Relaxed surfaces of ZrOsTa (P4/nmm)

Miller indices refer to the conventional cell with roughly a = 3.2 Å, c = 10.2 Å. A slab's termination, or an adsorbate's site, needn't be the most stable one. Unless it was free, the lattice is the bulk crystal's, which may come from another functional.

A (001) slab (4 Os, 4 Ta and 4 Zr atoms), relaxed in r2SCAN:
12
Lattice="3.1978 0 0 0 3.1978 0 0 0 33.8996" pbc="T T F"
Zr 2.398 2.398 7.538
Os 0.799 0.799 9.231
Ta 2.398 2.398 10.783
Ta 0.799 0.799 12.593
Os 2.398 2.398 14.092
Zr 0.799 0.799 15.893
Zr 2.398 2.398 18.007
Os 0.799 0.799 19.808
Ta 2.398 2.398 21.306
Ta 0.799 0.799 23.117
Os 2.398 2.398 24.668
Zr 0.799 0.799 26.362
